Relaxed structures from a DFT study of these cases:
- HfCl4 adsorbed on bare NiAl(110)
- the reaction HfCl4 → HfCl3* + Cl* on bare NiAl(110)

They can include metastable forms and reference structures, such as a clean host or a free molecule. Learned potentials proposed many of the starting structures, and made any amorphous part.

A slab (Al32Cl4HfNi32), relaxed in r2SCAN+rVV10 with the first 32 atoms held:
69
Lattice="11.4299 0 0 -5.7149 8.0822 0 0 0 25" pbc="T T F"
Al 1.429 0 6
Al 4.286 0 6
Al 7.144 0 6
Al 10.001 0 6
Ni 0 2.021 6
Ni 2.858 2.021 6
Ni 5.715 2.021 6
Ni 8.572 2.021 6
Al -1.429 4.041 6
Al 1.429 4.041 6
Al 4.286 4.041 6
Al 7.144 4.041 6
Ni -2.858 6.062 6
Ni 0 6.062 6
Ni 2.858 6.062 6
Ni 5.715 6.062 6
Ni 0 0 8.021
Ni 2.858 0 8.021
Ni 5.715 0 8.021
Ni 8.572 0 8.021
Al -1.429 2.021 8.021
Al 1.429 2.021 8.021
Al 4.286 2.021 8.021
Al 7.144 2.021 8.021
Ni -2.858 4.041 8.021
Ni 0 4.041 8.021
Ni 2.858 4.041 8.021
Ni 5.715 4.041 8.021
Al -4.286 6.062 8.021
Al -1.429 6.062 8.021
Al 1.429 6.062 8.021
Al 4.286 6.062 8.021
Al 1.425 0 10.022
Al 4.291 0.001 10.022
Al 7.139 0.001 10.022
Al 10.005 0 10.021
Ni 0 2.037 10.049
Ni 2.842 2.019 10.037
Ni 5.716 2.021 9.991
Ni 8.587 2.019 10.037
Al -1.441 4.041 10.014
Al 1.441 4.041 10.014
Al 4.292 4.041 10.023
Al 7.138 4.042 10.023
Ni 0 6.045 10.049
Ni -2.841 6.064 10.038
Ni 2.842 6.063 10.037
Ni 5.715 6.062 9.991
Ni -0.002 0.004 11.909
Ni 2.859 0 11.908
Ni 8.572 0 11.909
Ni 0 4.041 11.939
Ni 2.875 4.041 11.904
Ni 5.715 4.041 11.929
Ni 8.555 4.041 11.904
Ni 0.001 8.078 11.91
Al 4.31 2.015 12.113
Al 7.121 2.015 12.113
Al 4.309 6.067 12.113
Al 7.12 6.068 12.112
Al 1.439 2.001 12.24
Al 9.99 2.001 12.24
Al -1.439 6.081 12.241
Al 1.439 6.081 12.238
Hf 0.001 4.042 14.322
Cl 1.669 2.303 14.793
Cl 9.76 2.308 14.795
Cl -1.671 5.778 14.791
Cl 1.673 5.773 14.797

A slab (Al32Cl4HfNi32), relaxed in r2SCAN+rVV10 with the first 32 atoms held:
69
Lattice="11.4299 0 0 -5.7149 8.0822 0 0 0 25" pbc="T T F"
Al 1.429 0 6
Al 4.286 0 6
Al 7.144 0 6
Al 10.001 0 6
Ni 0 2.021 6
Ni 2.858 2.021 6
Ni 5.715 2.021 6
Ni 8.572 2.021 6
Al -1.429 4.041 6
Al 1.429 4.041 6
Al 4.286 4.041 6
Al 7.144 4.041 6
Ni -2.858 6.062 6
Ni 0 6.062 6
Ni 2.858 6.062 6
Ni 5.715 6.062 6
Ni 0 0 8.021
Ni 2.858 0 8.021
Ni 5.715 0 8.021
Ni 8.572 0 8.021
Al -1.429 2.021 8.021
Al 1.429 2.021 8.021
Al 4.286 2.021 8.021
Al 7.144 2.021 8.021
Ni -2.858 4.041 8.021
Ni 0 4.041 8.021
Ni 2.858 4.041 8.021
Ni 5.715 4.041 8.021
Al -4.286 6.062 8.021
Al -1.429 6.062 8.021
Al 1.429 6.062 8.021
Al 4.286 6.062 8.021
Al 1.441 0 10.014
Al 4.292 0 10.023
Al 7.138 0.001 10.023
Al 9.989 0 10.014
Ni 0 2.004 10.049
Ni 2.842 2.022 10.037
Ni 5.715 2.021 9.991
Ni 8.588 2.022 10.038
Al -1.425 4.042 10.022
Al 1.425 4.042 10.021
Al 4.29 4.041 10.021
Al 7.139 4.041 10.022
Ni -2.873 6.06 10.038
Ni 0 6.062 9.991
Ni 2.872 6.06 10.037
Ni 5.715 6.079 10.049
Ni 0 0 11.938
Ni 2.876 0 11.903
Ni 5.715 0 11.929
Ni 8.554 0 11.904
Ni -2.858 4.041 11.908
Ni 0.001 4.037 11.909
Ni 2.857 4.041 11.908
Ni 5.714 4.046 11.909
Al 4.31 2.027 12.113
Al 7.12 2.027 12.112
Al -1.405 6.056 12.113
Al 1.405 6.056 12.113
Al -1.439 2.04 12.241
Al 1.439 2.04 12.237
Al 4.275 6.043 12.236
Al 7.154 6.042 12.241
Hf -0.001 0.001 14.322
Cl 1.674 1.729 14.796
Cl 9.761 1.742 14.789
Cl -4.047 6.343 14.789
Cl 4.041 6.354 14.798

A slab (Al32Cl4HfNi32), relaxed in r2SCAN+rVV10 with the first 32 atoms held:
69
Lattice="11.4299 0 0 -5.7149 8.0822 0 0 0 25" pbc="T T F"
Al 1.429 0 6
Al 4.286 0 6
Al 7.144 0 6
Al 10.001 0 6
Ni 0 2.021 6
Ni 2.858 2.021 6
Ni 5.715 2.021 6
Ni 8.572 2.021 6
Al -1.429 4.041 6
Al 1.429 4.041 6
Al 4.286 4.041 6
Al 7.144 4.041 6
Ni -2.858 6.062 6
Ni 0 6.062 6
Ni 2.858 6.062 6
Ni 5.715 6.062 6
Ni 0 0 8.021
Ni 2.858 0 8.021
Ni 5.715 0 8.021
Ni 8.572 0 8.021
Al -1.429 2.021 8.021
Al 1.429 2.021 8.021
Al 4.286 2.021 8.021
Al 7.144 2.021 8.021
Ni -2.858 4.041 8.021
Ni 0 4.041 8.021
Ni 2.858 4.041 8.021
Ni 5.715 4.041 8.021
Al -4.286 6.062 8.021
Al -1.429 6.062 8.021
Al 1.429 6.062 8.021
Al 4.286 6.062 8.021
Al 1.423 0.001 10.022
Al 4.274 0 10.015
Al 7.157 0 10.013
Al 10.007 0 10.023
Ni -0.001 2.021 9.991
Ni 2.874 2.022 10.038
Ni 5.715 2.004 10.049
Ni 8.558 2.023 10.037
Al -1.424 4.041 10.022
Al 1.425 4.04 10.021
Al 4.291 4.041 10.022
Al 7.139 4.041 10.022
Ni -2.843 6.06 10.038
Ni 0 6.079 10.049
Ni 2.843 6.06 10.037
Ni 5.715 6.062 9.991
Ni 0 0 11.929
Ni 2.837 0 11.903
Ni 8.591 0.001 11.904
Ni -2.857 4.041 11.908
Ni 0.001 4.045 11.91
Ni 2.858 4.041 11.908
Ni 5.714 4.037 11.91
Ni 0.003 8.081 11.938
Al -1.405 2.027 12.114
Al 1.405 2.027 12.112
Al 4.309 6.056 12.113
Al 7.12 6.055 12.113
Al 4.276 2.039 12.241
Al 7.155 2.04 12.239
Al -1.44 6.043 12.242
Al 1.441 6.041 12.237
Hf 5.72 0 14.321
Cl 4.039 1.729 14.788
Cl 7.384 1.738 14.795
Cl -1.668 6.343 14.787
Cl 1.673 6.35 14.799

A slab (Al32Cl4HfNi32), relaxed in r2SCAN+rVV10 with the first 32 atoms held:
69
Lattice="11.4299 0 0 -5.7149 8.0822 0 0 0 25" pbc="T T F"
Al 1.429 0 6
Al 4.286 0 6
Al 7.144 0 6
Al 10.001 0 6
Ni 0 2.021 6
Ni 2.858 2.021 6
Ni 5.715 2.021 6
Ni 8.572 2.021 6
Al -1.429 4.041 6
Al 1.429 4.041 6
Al 4.286 4.041 6
Al 7.144 4.041 6
Ni -2.858 6.062 6
Ni 0 6.062 6
Ni 2.858 6.062 6
Ni 5.715 6.062 6
Ni 0 0 8.021
Ni 2.858 0 8.021
Ni 5.715 0 8.021
Ni 8.572 0 8.021
Al -1.429 2.021 8.021
Al 1.429 2.021 8.021
Al 4.286 2.021 8.021
Al 7.144 2.021 8.021
Ni -2.858 4.041 8.021
Ni 0 4.041 8.021
Ni 2.858 4.041 8.021
Ni 5.715 4.041 8.021
Al -4.286 6.062 8.021
Al -1.429 6.062 8.021
Al 1.429 6.062 8.021
Al 4.286 6.062 8.021
Al 1.428 0.001 9.995
Al 4.287 0.017 10.045
Al 7.143 -0.001 9.995
Ni -0.021 2.024 10.049
Ni 2.847 2.034 9.999
Ni 5.727 2.034 9.999
Ni 8.59 2.022 10.043
Al -1.431 4.041 10.015
Al 4.287 4.041 10.033
Ni 2.847 6.047 9.999
Ni 5.727 6.047 9.999
Ni -2.839 6.061 10.045
Ni -0.02 6.057 10.05
Al 4.287 8.065 10.044
Al 1.416 4.041 10.052
Al 7.158 4.041 10.056
Ni 2.795 0.024 11.899
Ni 5.779 0.025 11.9
Ni 2.868 4.041 11.939
Ni 5.704 4.041 11.939
Ni -5.654 8.056 11.9
Ni 2.797 8.057 11.9
Ni -2.761 4.041 11.985
Ni -0.096 4.041 11.993
Al 4.286 2.017 12.109
Al 1.43 2.053 12.124
Al 7.146 2.052 12.129
Al 1.43 6.029 12.124
Al 7.144 6.03 12.129
Al 4.287 6.064 12.11
Al 10 1.944 12.216
Al -1.43 6.138 12.214
Hf -1.281 4.042 14.525
Cl 10.097 1.54 14.57
Cl -1.333 6.544 14.566
Cl 8.158 4.043 15.748
Cl 0.651 4.044 15.826

A slab (Al32Cl4HfNi32), relaxed in r2SCAN+rVV10 with the first 32 atoms held:
69
Lattice="11.4299 0 0 -5.7149 8.0822 0 0 0 25" pbc="T T F"
Al 1.429 0 6
Al 4.286 0 6
Al 7.144 0 6
Al 10.001 0 6
Ni 0 2.021 6
Ni 2.858 2.021 6
Ni 5.715 2.021 6
Ni 8.572 2.021 6
Al -1.429 4.041 6
Al 1.429 4.041 6
Al 4.286 4.041 6
Al 7.144 4.041 6
Ni -2.858 6.062 6
Ni 0 6.062 6
Ni 2.858 6.062 6
Ni 5.715 6.062 6
Ni 0 0 8.021
Ni 2.858 0 8.021
Ni 5.715 0 8.021
Ni 8.572 0 8.021
Al -1.429 2.021 8.021
Al 1.429 2.021 8.021
Al 4.286 2.021 8.021
Al 7.144 2.021 8.021
Ni -2.858 4.041 8.021
Ni 0 4.041 8.021
Ni 2.858 4.041 8.021
Ni 5.715 4.041 8.021
Al -4.286 6.062 8.021
Al -1.429 6.062 8.021
Al 1.429 6.062 8.021
Al 4.286 6.062 8.021
Al 4.283 -0.001 10.022
Al 7.148 0 10.022
Al 9.995 0 10.021
Ni 0.015 2.019 10.039
Ni 2.859 2.037 10.048
Ni 5.7 2.019 10.037
Ni 8.572 2.021 9.991
Al -1.435 4.042 10.023
Al 1.417 4.041 10.013
Al 4.299 4.041 10.015
Al 7.149 4.041 10.023
Ni 2.856 6.045 10.049
Ni -2.857 6.062 9.992
Ni 0.016 6.063 10.037
Ni 5.699 6.064 10.037
Al -4.282 8.081 10.021
Ni 2.858 0.004 11.909
Ni 5.717 0 11.91
Ni 11.429 -0.001 11.907
Ni -2.858 4.041 11.929
Ni -0.019 4.041 11.903
Ni 2.857 4.04 11.938
Ni 5.734 4.041 11.904
Ni 2.856 8.078 11.911
Al 7.167 2.015 12.114
Al 9.977 2.014 12.113
Al -4.263 6.068 12.113
Al -1.451 6.068 12.113
Al 1.419 2.002 12.243
Al 4.299 2.001 12.239
Al 1.418 6.081 12.237
Al 4.296 6.08 12.238
Hf 2.86 4.038 14.322
Cl 1.186 2.296 14.784
Cl 4.525 2.3 14.798
Cl 1.188 5.762 14.806
Cl 4.532 5.77 14.793

A slab (Al32Cl4HfNi32), relaxed in r2SCAN+rVV10 with the first 32 atoms held:
69
Lattice="11.4299 0 0 -5.7149 8.0822 0 0 0 25" pbc="T T F"
Al 1.429 0 6
Al 4.286 0 6
Al 7.144 0 6
Al 10.001 0 6
Ni 0 2.021 6
Ni 2.858 2.021 6
Ni 5.715 2.021 6
Ni 8.572 2.021 6
Al -1.429 4.041 6
Al 1.429 4.041 6
Al 4.286 4.041 6
Al 7.144 4.041 6
Ni -2.858 6.062 6
Ni 0 6.062 6
Ni 2.858 6.062 6
Ni 5.715 6.062 6
Ni 0 0 8.021
Ni 2.858 0 8.021
Ni 5.715 0 8.021
Ni 8.572 0 8.021
Al -1.429 2.021 8.021
Al 1.429 2.021 8.021
Al 4.286 2.021 8.021
Al 7.144 2.021 8.021
Ni -2.858 4.041 8.021
Ni 0 4.041 8.021
Ni 2.858 4.041 8.021
Ni 5.715 4.041 8.021
Al -4.286 6.062 8.021
Al -1.429 6.062 8.021
Al 1.429 6.062 8.021
Al 4.286 6.062 8.021
Al 1.433 0 10.021
Al 4.282 0.001 10.022
Al 7.147 0.001 10.021
Al 9.997 0.001 10.022
Ni 0.015 2.02 10.035
Ni 2.857 2.038 10.048
Ni 5.7 2.019 10.037
Ni 8.573 2.021 9.992
Al -1.434 4.041 10.023
Al 1.417 4.041 10.014
Al 4.299 4.041 10.015
Al 7.149 4.041 10.023
Ni 2.858 6.046 10.048
Ni -2.857 6.062 9.991
Ni 0.015 6.063 10.038
Ni 5.699 6.064 10.038
Ni 0.002 0.001 11.909
Ni 2.857 0.005 11.91
Ni 5.714 0.001 11.908
Ni -2.858 4.042 11.929
Ni -0.017 4.042 11.904
Ni 2.856 4.042 11.939
Ni 5.734 4.042 11.904
Ni 2.858 8.078 11.909
Al 7.167 2.014 12.112
Al 9.979 2.015 12.113
Al -4.263 6.068 12.113
Al -1.452 6.068 12.113
Al 1.418 2.002 12.238
Al 4.296 2.003 12.239
Al 1.418 6.082 12.239
Al 4.297 6.082 12.24
Hf 2.855 4.043 14.323
Cl 1.19 2.312 14.808
Cl 4.533 2.314 14.791
Cl 1.186 5.783 14.793
Cl 4.526 5.781 14.789

A slab (Al32Cl4HfNi32), relaxed in r2SCAN+rVV10 with the first 32 atoms held:
69
Lattice="11.4299 0 0 -5.7149 8.0822 0 0 0 25" pbc="T T F"
Al 1.429 0 6
Al 4.286 0 6
Al 7.144 0 6
Al 10.001 0 6
Ni 0 2.021 6
Ni 2.858 2.021 6
Ni 5.715 2.021 6
Ni 8.572 2.021 6
Al -1.429 4.041 6
Al 1.429 4.041 6
Al 4.286 4.041 6
Al 7.144 4.041 6
Ni -2.858 6.062 6
Ni 0 6.062 6
Ni 2.858 6.062 6
Ni 5.715 6.062 6
Ni 0 0 8.021
Ni 2.858 0 8.021
Ni 5.715 0 8.021
Ni 8.572 0 8.021
Al -1.429 2.021 8.021
Al 1.429 2.021 8.021
Al 4.286 2.021 8.021
Al 7.144 2.021 8.021
Ni -2.858 4.041 8.021
Ni 0 4.041 8.021
Ni 2.858 4.041 8.021
Ni 5.715 4.041 8.021
Al -4.286 6.062 8.021
Al -1.429 6.062 8.021
Al 1.429 6.062 8.021
Al 4.286 6.062 8.021
Ni 5.715 2.01 10.014
Ni 8.56 2.009 9.998
Al -1.43 4.027 10.049
Al 1.433 4.026 10.026
Al 7.145 4.04 10.02
Ni -0.007 6.04 10.038
Ni 2.859 6.042 10.025
Ni -2.851 6.075 10.024
Ni 5.716 6.062 10.02
Al -4.286 8.063 10.03
Al -1.423 8.074 10.015
Al 1.426 8.078 10.033
Al 4.28 8.074 10.028
Ni 0.016 2.013 10.057
Ni 2.856 2.004 10.061
Al 4.282 4.036 10.051
Ni 5.746 4.032 11.937
Ni 8.538 4.013 11.929
Ni -0.037 8.076 11.942
Ni 2.866 8.077 11.944
Ni 5.697 8.061 11.939
Ni 0.001 4.056 11.966
Ni 2.862 4.071 11.967
Ni -2.816 8.059 12.03
Al 1.439 1.908 12.106
Al 4.322 2.032 12.119
Al 7.144 1.996 12.138
Al 9.96 1.999 12.096
Al -1.443 6.016 12.143
Al 7.149 6.041 12.124
Al 1.431 6.143 12.06
Al 4.298 6.053 12.14
Cl 1.395 3.458 13.837
Hf -2.541 8.026 14.475
Cl -1.337 6.131 15.148
Cl 4.323 1.848 15.198
Cl -4.586 7.954 15.567
